Relaxed structures from a DFT study of these cases:
- an O vacancy near the interface of amorphous HfO2 on amorphous In3GaZn2O8
- an O vacancy with added H near the interface of amorphous HfO2 on amorphous In3GaZn2O8

They can include metastable forms and reference structures, such as a clean host or a free molecule. Learned potentials proposed many of the starting structures, and made any amorphous part.

A periodic cell (Ga10HHf40In30O159Zn20, charge +1), relaxed in r2SCAN:
260
Lattice="11 0 0 0 11 0 0 0 26.6804" pbc="T T T"
O 4.306 5.739 0.335
In 1.717 9.24 0.253
O 5.03 0.003 0.507
Ga 0.814 4.078 0.713
O 3.468 8.256 0.73
In 9.599 1.833 0.916
O 10.484 5.378 0.891
Zn 4.965 1.852 1.117
O 0.432 7.728 1.088
O 6.962 5.332 1.414
Zn 6.893 7.421 1.425
O 7.375 9.637 1.469
O 8.854 7.337 1.584
In 9.592 9.383 1.775
O 0.533 2.611 1.851
O 0.674 10.162 1.883
In 1.802 0.933 2.011
O 1.917 4.99 2.025
In 4.831 9.509 1.963
In 3.643 6.502 2.123
Zn 7.186 0.437 2.198
In 8.839 5.264 2.304
O 9.207 0.392 2.423
O 6.395 2.283 2.445
Zn 5.851 4.114 2.364
Ga 0.721 6.426 2.386
O 3.515 2.1 2.515
O 9.09 3.204 2.724
O 5.37 7.606 2.764
O 3.086 10.378 2.952
Zn 2.987 3.783 3.311
O 2.091 7.288 3.32
O 4.567 4.991 3.473
O 5.739 10.743 3.519
O 10.523 5.817 3.652
In 1.521 9.208 3.728
Zn 4.143 0.788 3.915
Zn 7.673 2.459 3.906
In 10.923 3.465 3.887
O 10.261 9.064 3.887
O 0.648 1.29 4.085
O 7.915 5.589 4.266
In 9.938 0.126 4.449
In 5.798 6.536 4.636
In 9.258 7.348 4.653
O 7.3 8.052 4.849
O 8.001 0.719 4.855
O 1.846 3.679 4.925
In 6.678 9.922 5.205
O 3.378 1.062 5.68
O 7.088 3.136 5.659
O 9.858 3.641 5.691
O 3.886 6.826 5.711
O 1.862 9.188 5.792
Ga 8.152 4.645 5.889
In 1.434 1.606 5.992
In 2.634 5.204 6.192
O 4.812 9.561 6.3
O 6.359 5.526 6.422
O 10.716 0.172 6.461
Ga 3.352 8.375 6.534
O 9.922 7.879 6.556
Ga 4.425 0.267 6.923
In 7.723 1.442 6.85
Zn 5.544 3.623 6.859
Zn 0.265 9.243 6.875
O 7.537 10.355 7.077
O 5.636 1.571 7.275
O 3.852 4.212 7.51
O 1.044 5.52 7.452
O 8.811 5.213 7.587
In 10.643 3.973 7.69
Ga 9.202 6.985 7.946
O 0.952 2.218 7.962
Zn 6.159 6.386 8.041
O 9.045 2.301 8.187
O 2.92 8.074 8.34
In 10.393 0.617 8.559
H 4.587 9.751 8.568
O 7.598 7.568 8.726
O 4.179 10.622 8.713
O 0.525 9.783 8.78
O 6.246 3.728 8.926
Zn 1.512 6.711 8.923
In 7.288 9.71 8.982
Zn 5.61 1.755 9.285
O 10.467 7.054 9.313
Zn 2.018 2.109 9.536
In 4.283 4.468 9.566
O 7.051 0.687 9.749
In 8.14 3.658 9.662
In 2.424 9.702 9.697
O 10.192 4.303 9.834
O 5.325 6.377 9.772
O 9.182 10.057 9.77
O 3.937 2.416 9.874
O 2.658 5.715 10.261
Ga 10.521 8.822 10.288
O 10.446 1.251 10.54
O 2.229 0.499 10.71
Ga 9.882 5.985 10.824
O 1.317 8.1 10.773
O 6.3 9.068 10.76
In 7.047 7.115 10.947
O 8.081 5.327 11.146
In 3.841 7.247 11.08
In 8.51 0.637 11.227
O 1.651 3.014 11.278
O 9.149 7.739 11.35
O 3.632 9.249 11.492
O 8.431 2.745 11.628
In 10.585 3.073 11.646
Ga 5.247 10.13 11.809
Zn 0.74 0.431 11.926
In 3.58 1.928 11.933
O 4.081 4.104 12.055
In 2.063 4.856 12.151
O 10.903 5.299 12.223
O 10.815 9.732 12.163
O 5.423 0.914 12.276
O 5.453 6.796 12.501
Zn 8.062 4.217 12.882
In 1.321 8.36 12.871
O 7.887 10.61 12.912
O 10.768 1.569 13.2
Ga 5.019 5.126 13.232
O 2.65 6.661 13.187
In 9.142 8.847 13.165
O 2.584 0.989 13.542
O 5.221 9.825 13.716
O 6.415 4.102 13.771
O 10.697 7.515 13.924
O 1.256 3.963 13.982
O 7.741 7.679 14.062
Zn 5.891 7.989 14.054
Hf 6.383 0.443 14.269
O 9.225 4.541 14.398
Hf 10.969 5.594 14.42
Zn 3.36 10.402 14.379
Hf 1.216 2.072 14.706
O 2.265 8.781 14.713
Zn 9.853 0.738 14.796
O 4.34 5.316 14.968
O 5.189 1.938 15.084
O 8.12 0.413 15.355
Hf 3.154 6.996 15.374
O 0.541 10.949 15.383
Zn 8.293 6.727 15.59
O 10.491 2.433 15.723
O 4.908 7.983 15.701
Hf 5.827 3.906 15.757
O 1.492 5.933 15.851
O 2.49 2.409 16.232
O 5.893 10.786 16.191
O 7.491 2.779 16.328
O 9.986 5.947 16.266
O 3.141 10.738 16.313
Hf 9.251 3.856 16.446
O 6.953 5.452 16.377
Hf 1.385 9.734 16.701
Hf 4.355 1.234 16.872
O 7.644 7.958 17.043
Hf 5.818 8.951 17.238
Hf 7.793 0.91 17.318
O 4.701 3.417 17.343
O 2.526 7.847 17.301
O 10.813 8.297 17.372
O 0.135 4.131 17.606
O 9.49 10.691 17.64
Hf 0.655 6.429 17.692
Hf 2.006 3.327 17.927
O 9.225 2.085 18.238
O 8.61 4.643 18.212
O 5.96 1.288 18.321
Hf 9.05 8.812 18.334
Hf 7.072 6.028 18.357
O 5.317 7.4 18.442
O 4.501 9.92 18.536
O 7.238 10.039 18.527
O 1.3 10.675 18.48
O 3.367 1.901 18.68
O 2.195 5.19 18.721
O 0.887 2.133 19.114
Hf 10.482 0.567 19.234
Hf 10.041 3.683 19.442
O 5.976 4.838 19.367
Hf 3.6 8.158 19.384
Hf 5.245 3.017 19.457
O 10.671 5.877 19.504
O 8.348 7.195 19.482
O 1.478 7.716 19.725
O 10.011 9.497 19.988
Hf 2.507 0.676 20.094
Hf 5.91 10.72 20.057
O 6.828 2.447 20.509
O 4.518 1.047 20.73
O 9.823 1.941 20.697
O 8.704 4.505 20.726
Hf 1.522 5.78 20.653
O 3.616 6.594 20.665
O 2.719 9.705 20.728
O 5.094 9.055 20.922
O 0.638 0.182 21
O 0.485 3.992 21.025
O 4.271 3.697 21.136
Hf 9.286 6.349 21.15
Hf 0.703 9.075 21.193
O 7.352 10.681 21.386
O 2.292 1.928 21.709
O 0.098 6.979 21.877
Hf 7.485 3.491 22.006
Hf 0.31 2.139 22.085
O 8.015 7.61 22.083
Hf 4.389 5.495 22.223
O 6.398 5.201 22.388
O 2.251 5.631 22.538
Hf 3.905 9.13 22.6
Hf 4.141 2.152 22.656
Hf 8.21 9.523 22.655
O 1.96 8.558 22.812
O 10.223 9.396 22.782
O 4.175 0.031 23.111
O 8.839 5.363 23.072
O 6.18 2.355 23.249
O 8.897 2.603 23.265
O 4.808 7.365 23.279
O 4.03 4.05 23.622
O 0.599 0.669 23.714
O 0.434 3.252 23.797
Hf 7.238 6.588 23.807
Hf 1.342 6.866 23.829
O 8.612 10.911 24.24
O 7.274 8.646 24.252
Hf 9.714 4.195 24.53
O 3.208 1.839 24.558
Hf 7.516 1.684 24.666
Hf 10.503 10.243 24.685
O 6.118 0.174 24.909
O 10.917 5.901 24.888
O 3.726 9.191 24.857
O 5.735 5.776 25.004
O 2.79 6.298 25.045
O 0.572 8.495 25.225
Hf 4.107 0.115 25.262
Hf 1.165 1.887 25.265
O 8.022 3.495 25.474
O 8.391 6.252 25.487
Hf 3.852 4.31 25.596
Hf 4.469 7.374 25.603
Hf 7.268 9.876 26.06
O 10.825 0.562 26.185
O 10.578 3.116 26.159
O 9.277 9.137 26.209
O 2.151 3.518 26.264
Zn 6.756 4.677 26.297
Hf 10.025 7.105 26.337
O 5.253 3.151 26.409
O 2.361 0.312 26.501
O 6.041 8.272 26.526
O 7.905 0.943 26.624

A periodic cell (Ga10HHf40In30O159Zn20, charge +3), relaxed in r2SCAN:
260
Lattice="11 0 0 0 11 0 0 0 26.6804" pbc="T T T"
O 5.179 3.311 0.038
In 1.707 9.253 0.246
O 4.292 5.818 0.358
O 5.024 10.982 0.516
Ga 0.801 4.088 0.712
O 3.455 8.291 0.76
In 9.592 1.845 0.914
O 10.472 5.391 0.918
O 0.431 7.737 1.096
Zn 4.896 1.774 1.166
O 6.973 5.395 1.409
Zn 6.896 7.46 1.451
O 7.361 9.656 1.489
O 8.862 7.363 1.666
In 9.574 9.408 1.775
O 0.519 2.627 1.867
O 0.652 10.17 1.892
In 1.778 0.935 1.998
Zn 5.688 4.099 1.992
O 1.9 4.985 2.044
In 4.815 9.514 1.986
In 3.616 6.535 2.148
Zn 7.162 0.477 2.155
In 8.814 5.256 2.321
O 9.194 0.411 2.428
O 6.369 2.287 2.435
Ga 0.695 6.419 2.379
O 3.47 2.078 2.571
O 9.074 3.207 2.76
O 5.354 7.621 2.797
O 3.054 10.377 2.968
Zn 3.001 3.799 3.307
O 2.053 7.278 3.344
O 4.594 4.972 3.389
O 5.706 10.76 3.538
O 10.515 5.813 3.669
In 1.487 9.202 3.704
Zn 7.585 2.482 3.896
In 10.92 3.488 3.877
O 10.243 9.099 3.911
Zn 4.093 0.765 3.953
O 0.616 1.312 4.098
O 7.934 5.589 4.297
In 9.904 0.16 4.441
In 5.805 6.472 4.595
In 9.241 7.361 4.621
O 7.968 0.714 4.863
O 1.851 3.677 4.933
O 7.281 8.034 4.852
In 6.657 9.903 5.18
O 3.33 1.035 5.726
O 7.103 3.126 5.687
O 9.886 3.624 5.7
O 3.864 6.795 5.682
O 1.833 9.18 5.765
Ga 8.167 4.628 5.892
In 1.397 1.614 5.986
In 2.635 5.188 6.21
O 4.78 9.546 6.262
O 6.341 5.514 6.415
O 10.689 0.173 6.457
O 9.905 7.867 6.535
Ga 3.324 8.356 6.483
Ga 4.422 0.24 6.926
In 7.705 1.416 6.859
Zn 5.553 3.615 6.876
Zn 0.245 9.232 6.854
O 7.483 10.333 7.068
O 5.618 1.555 7.267
O 3.859 4.205 7.521
O 1.044 5.497 7.457
O 8.808 5.209 7.575
In 10.631 3.968 7.698
O 0.952 2.212 7.946
Ga 9.186 6.984 7.93
Zn 6.147 6.364 8.036
O 9.047 2.285 8.166
O 2.898 8.062 8.287
H 4.552 9.685 8.529
In 10.392 0.605 8.558
O 7.582 7.561 8.703
O 0.528 9.777 8.748
O 4.191 10.572 8.698
O 6.251 3.705 8.924
Zn 1.508 6.701 8.926
In 7.29 9.701 8.98
Zn 5.609 1.728 9.293
O 10.453 7.04 9.291
Zn 2.009 2.091 9.528
In 4.29 4.448 9.587
O 7.094 0.702 9.705
In 8.139 3.623 9.668
In 2.422 9.67 9.678
O 9.191 10.047 9.739
O 10.183 4.28 9.818
O 5.316 6.366 9.765
O 3.934 2.391 9.853
O 2.656 5.697 10.243
Ga 10.516 8.807 10.274
O 10.448 1.246 10.527
O 2.22 0.474 10.674
O 1.309 8.08 10.74
O 6.315 9.065 10.744
Ga 9.87 5.97 10.807
In 7.04 7.103 10.941
O 8.073 5.311 11.12
In 3.83 7.202 11.122
In 8.522 0.622 11.228
O 1.652 2.994 11.256
O 9.138 7.727 11.326
O 3.642 9.217 11.444
O 8.433 2.73 11.62
In 10.587 3.059 11.662
Ga 5.243 10.103 11.803
Zn 0.753 0.418 11.926
In 3.58 1.91 11.92
O 4.09 4.1 12.016
In 2.057 4.832 12.141
O 10.813 9.713 12.127
O 5.418 0.893 12.233
O 10.895 5.276 12.194
O 5.473 6.782 12.493
Zn 8.053 4.203 12.879
In 1.312 8.338 12.851
O 7.888 10.59 12.892
O 2.673 6.655 13.114
O 10.757 1.543 13.187
Ga 5.019 5.11 13.224
In 9.141 8.831 13.152
O 2.568 0.962 13.504
O 5.218 9.812 13.699
O 6.404 4.073 13.755
O 10.691 7.491 13.887
O 1.244 3.94 13.951
O 7.745 7.659 14.043
Zn 5.898 7.978 14.063
Hf 6.377 0.435 14.272
O 9.222 4.512 14.38
Hf 10.956 5.572 14.41
Zn 3.355 10.393 14.377
Hf 1.211 2.046 14.708
O 2.27 8.761 14.673
Zn 9.852 0.721 14.81
O 4.333 5.313 14.946
O 5.175 1.921 15.069
O 8.113 0.397 15.344
Hf 3.152 7 15.376
O 0.548 10.937 15.368
Zn 8.285 6.723 15.592
O 10.492 2.425 15.711
O 4.908 7.978 15.697
Hf 5.821 3.894 15.753
O 1.485 5.925 15.82
O 2.486 2.396 16.223
O 9.978 5.931 16.247
O 5.886 10.777 16.182
O 7.483 2.764 16.315
O 3.135 10.723 16.302
Hf 9.242 3.843 16.447
O 6.949 5.439 16.369
Hf 1.379 9.725 16.714
Hf 4.349 1.221 16.872
O 7.641 7.952 17.039
Hf 5.816 8.946 17.242
Hf 7.792 0.902 17.317
O 4.696 3.405 17.333
O 2.514 7.84 17.275
O 10.808 8.284 17.367
O 0.133 4.129 17.597
O 9.491 10.686 17.636
Hf 0.651 6.414 17.677
Hf 2.005 3.322 17.921
O 9.225 2.086 18.223
O 8.608 4.639 18.21
O 5.959 1.283 18.32
Hf 9.049 8.807 18.334
Hf 7.067 6.021 18.354
O 5.311 7.394 18.441
O 4.498 9.92 18.534
O 7.236 10.036 18.523
O 1.298 10.67 18.479
O 3.365 1.896 18.679
O 2.192 5.186 18.715
O 0.887 2.133 19.113
Hf 10.481 0.567 19.232
Hf 10.04 3.683 19.44
O 5.972 4.828 19.362
Hf 3.613 8.156 19.404
Hf 5.238 3.01 19.459
O 10.674 5.879 19.5
O 8.342 7.19 19.48
O 1.492 7.719 19.728
O 10.011 9.492 19.989
Hf 2.506 0.68 20.103
Hf 5.908 10.722 20.055
O 6.823 2.443 20.51
O 4.517 1.048 20.737
O 9.82 1.942 20.688
O 8.711 4.509 20.737
Hf 1.523 5.78 20.65
O 3.618 6.588 20.681
O 2.718 9.711 20.741
O 5.086 9.051 20.918
O 0.635 0.187 21.002
O 0.485 3.99 21.026
Hf 9.285 6.356 21.145
O 4.284 3.696 21.159
Hf 0.704 9.076 21.193
O 7.346 10.687 21.388
O 2.295 1.929 21.724
O 0.099 6.978 21.879
Hf 7.474 3.496 21.998
Hf 0.307 2.143 22.077
O 8.009 7.621 22.079
Hf 4.381 5.489 22.244
O 6.394 5.212 22.389
O 2.244 5.617 22.547
Hf 3.901 9.132 22.599
Hf 8.214 9.53 22.649
Hf 4.143 2.155 22.67
O 1.96 8.549 22.818
O 10.227 9.403 22.788
O 4.177 0.03 23.125
O 8.831 5.387 23.091
O 6.187 2.358 23.264
O 8.905 2.611 23.252
O 4.818 7.379 23.29
O 0.61 0.673 23.726
O 4.047 4.046 23.663
O 0.436 3.255 23.801
Hf 7.218 6.612 23.785
Hf 1.339 6.86 23.825
O 8.616 10.912 24.248
O 7.269 8.666 24.253
Hf 9.721 4.194 24.511
O 3.226 1.842 24.594
Hf 7.538 1.683 24.651
Hf 10.509 10.252 24.683
O 6.113 0.2 24.933
O 10.905 5.911 24.904
O 3.688 9.194 24.872
O 5.72 5.79 25.013
O 2.793 6.293 25.055
O 0.561 8.499 25.237
Hf 4.102 0.108 25.265
Hf 1.17 1.902 25.266
O 8.016 3.497 25.468
O 8.363 6.285 25.513
Hf 3.848 4.365 25.632
Hf 4.464 7.402 25.616
Hf 7.265 9.883 26.06
O 10.83 0.575 26.194
O 10.571 3.133 26.169
O 9.272 9.145 26.232
O 2.142 3.545 26.265
Zn 6.898 4.835 26.252
Hf 10.025 7.117 26.346
O 2.363 0.327 26.534
O 6.039 8.288 26.541
O 7.906 0.951 26.632

A periodic cell (Ga10HHf40In30O159Zn20, charge +3), relaxed in r2SCAN:
260
Lattice="11 0 0 0 11 0 0 0 26.6804" pbc="T T T"
O 5.175 3.317 0.041
In 1.702 9.254 0.228
O 4.293 5.831 0.35
O 5.013 0.025 0.525
Ga 0.812 4.079 0.721
O 3.451 8.299 0.752
In 9.613 1.839 0.927
O 10.486 5.384 0.929
O 0.446 7.73 1.082
Zn 4.868 1.808 1.204
O 6.983 5.405 1.395
Zn 6.901 7.46 1.441
O 7.376 9.646 1.464
O 8.873 7.355 1.632
In 9.56 9.411 1.773
O 0.535 2.615 1.882
In 4.802 9.52 1.95
O 0.641 10.174 1.873
Zn 7.152 0.517 2.005
In 1.796 0.927 2.003
Zn 5.713 4.114 2.005
O 1.909 4.975 2.052
In 3.624 6.543 2.145
In 8.819 5.249 2.319
O 6.398 2.316 2.424
Ga 0.698 6.412 2.37
O 9.171 0.421 2.459
O 3.477 2.064 2.632
O 9.086 3.195 2.766
O 5.364 7.644 2.798
O 3.052 10.374 2.986
Zn 3.01 3.806 3.315
O 2.051 7.285 3.323
O 4.598 4.98 3.373
O 5.723 10.812 3.44
O 10.531 5.81 3.676
In 1.454 9.199 3.671
Zn 7.605 2.407 3.904
In 10.931 3.476 3.878
O 10.215 9.087 3.885
Zn 4.095 0.706 3.994
O 0.65 1.252 4.108
O 7.942 5.594 4.269
In 9.903 0.141 4.457
In 5.785 6.484 4.603
In 9.27 7.34 4.649
O 1.858 3.634 4.941
O 7.307 8.014 4.869
O 7.97 0.64 4.984
In 6.65 9.873 5.015
O 3.807 6.764 5.617
O 7.104 3.099 5.669
O 9.887 3.589 5.685
O 1.783 9.218 5.718
Ga 8.161 4.616 5.849
O 3.421 1.091 5.852
O 4.636 9.536 5.931
In 1.365 1.592 6.008
In 2.603 5.18 6.217
H 3.905 1.842 6.253
O 6.338 5.513 6.373
Ga 3.273 8.342 6.396
O 10.674 0.173 6.47
O 9.866 7.978 6.55
In 7.593 1.429 6.941
Zn 5.57 3.675 6.872
Zn 0.288 9.242 6.911
O 6.869 10.377 7.109
Ga 4.894 10.858 7.157
O 5.489 1.633 7.293
O 1.011 5.499 7.448
O 3.81 4.125 7.487
O 8.838 5.284 7.472
In 10.59 3.981 7.698
Ga 9.185 7.035 7.929
O 0.947 2.222 7.952
O 9.025 2.295 8.143
Zn 6.31 6.146 8.142
O 2.822 8.065 8.177
In 10.393 0.619 8.557
O 7.575 7.555 8.726
O 6.316 4.051 8.8
O 0.594 9.83 8.78
Zn 1.504 6.717 8.915
O 4.483 10.524 8.892
In 7.17 9.664 9.03
O 10.463 7.05 9.28
Zn 5.362 1.365 9.374
Zn 2.035 2.096 9.521
In 4.302 4.474 9.546
O 7.14 0.807 9.596
In 2.608 9.693 9.583
O 9.158 10.023 9.615
In 8.063 3.535 9.707
O 10.102 4.269 9.802
O 5.283 6.418 9.812
O 3.95 2.458 9.896
O 2.639 5.663 10.213
Ga 10.563 8.832 10.225
O 10.412 1.233 10.523
O 2.269 0.471 10.647
O 1.383 8.089 10.691
Ga 9.833 5.966 10.788
O 6.45 9.111 10.913
In 7.013 7.09 10.996
O 8.042 5.294 11.144
In 3.78 7.18 11.143
In 8.495 0.585 11.192
O 1.615 2.972 11.248
O 9.136 7.722 11.297
O 3.638 9.198 11.485
O 8.398 2.697 11.645
In 10.553 3.05 11.659
Ga 5.211 10.088 11.83
Zn 0.773 0.417 11.868
In 3.577 1.932 11.951
O 10.815 9.709 12.047
O 4.054 4.098 12.061
In 2.026 4.816 12.113
O 5.428 0.89 12.19
O 10.869 5.263 12.17
O 5.439 6.788 12.534
In 1.329 8.354 12.802
Zn 8.032 4.213 12.883
O 7.958 10.639 12.928
O 2.64 6.634 13.106
In 9.148 8.825 13.109
O 10.775 1.52 13.164
Ga 4.987 5.115 13.25
O 2.572 0.965 13.513
O 5.23 9.839 13.726
O 6.384 4.078 13.763
O 10.704 7.506 13.85
O 1.22 3.938 13.943
O 7.748 7.673 14.029
Zn 5.899 7.992 14.073
Hf 6.392 0.452 14.278
O 9.217 4.523 14.37
Hf 10.954 5.586 14.386
Zn 3.354 10.397 14.384
O 2.268 8.767 14.646
Hf 1.193 2.046 14.7
Zn 9.836 0.708 14.762
O 4.32 5.32 14.978
O 5.174 1.925 15.065
O 8.114 0.396 15.365
Hf 3.14 7.011 15.37
O 0.535 10.936 15.365
Zn 8.284 6.737 15.581
O 10.466 2.417 15.69
O 4.899 7.991 15.701
Hf 5.817 3.902 15.759
O 1.476 5.931 15.804
O 2.475 2.389 16.216
O 9.978 5.942 16.229
O 5.888 10.791 16.19
O 7.478 2.771 16.319
O 3.13 10.72 16.308
Hf 9.241 3.85 16.429
O 6.951 5.448 16.362
Hf 1.369 9.732 16.711
Hf 4.346 1.222 16.869
O 7.64 7.958 17.036
Hf 5.815 8.953 17.24
Hf 7.793 0.909 17.324
O 4.681 3.403 17.333
O 2.5 7.841 17.263
O 10.803 8.287 17.366
O 0.134 4.129 17.579
O 9.492 10.69 17.644
Hf 0.648 6.415 17.658
Hf 2.008 3.323 17.911
O 9.225 2.09 18.229
O 8.615 4.647 18.198
O 5.954 1.288 18.324
Hf 7.071 6.024 18.346
Hf 9.047 8.812 18.334
O 5.312 7.4 18.44
O 4.498 9.924 18.537
O 7.235 10.04 18.527
O 1.292 10.674 18.481
O 3.36 1.895 18.677
O 2.189 5.189 18.704
O 0.884 2.143 19.111
Hf 10.479 0.572 19.234
O 5.976 4.824 19.348
Hf 10.044 3.686 19.428
Hf 3.619 8.16 19.407
Hf 5.235 3.012 19.456
O 10.678 5.881 19.492
O 8.345 7.191 19.476
O 1.499 7.726 19.731
O 10.009 9.492 19.994
Hf 2.503 0.685 20.102
Hf 5.907 10.728 20.053
O 6.818 2.439 20.514
Hf 1.528 5.783 20.639
O 4.513 1.051 20.738
O 9.818 1.95 20.691
O 8.707 4.508 20.724
O 3.624 6.584 20.675
O 2.719 9.718 20.744
O 5.085 9.053 20.918
O 0.633 0.193 21.002
O 0.482 3.997 21.024
Hf 9.292 6.351 21.132
O 4.283 3.699 21.157
Hf 0.707 9.078 21.187
O 7.345 10.684 21.39
O 2.295 1.934 21.726
O 0.101 6.978 21.874
Hf 7.484 3.491 21.994
Hf 0.307 2.151 22.075
O 8.015 7.611 22.074
Hf 4.382 5.489 22.241
O 6.397 5.205 22.386
O 2.247 5.616 22.539
Hf 3.899 9.141 22.598
Hf 8.218 9.522 22.639
Hf 4.143 2.157 22.667
O 1.96 8.55 22.815
O 10.229 9.404 22.783
O 4.187 0.036 23.127
O 8.839 5.371 23.081
O 6.192 2.357 23.269
O 8.907 2.603 23.258
O 4.809 7.383 23.29
O 0.614 0.674 23.723
O 4.05 4.047 23.664
O 0.434 3.256 23.807
Hf 7.231 6.595 23.778
Hf 1.337 6.857 23.815
O 7.277 8.649 24.246
O 8.612 10.9 24.249
Hf 9.719 4.195 24.52
Hf 7.54 1.681 24.649
O 3.225 1.843 24.592
Hf 10.514 10.251 24.673
O 6.121 0.191 24.939
O 10.912 5.905 24.905
O 3.685 9.205 24.873
O 5.725 5.793 25.006
O 2.792 6.294 25.048
O 0.565 8.498 25.223
Hf 4.107 0.118 25.268
Hf 1.17 1.902 25.264
O 8.018 3.486 25.476
O 8.377 6.261 25.501
Hf 3.847 4.37 25.632
Hf 4.462 7.404 25.598
Hf 7.283 9.86 26.032
O 10.828 0.575 26.189
O 10.577 3.131 26.18
Zn 6.89 4.824 26.247
O 9.285 9.138 26.219
O 2.149 3.538 26.271
Hf 10.03 7.114 26.347
O 2.363 0.33 26.538
O 6.029 8.3 26.535
O 7.916 0.942 26.645
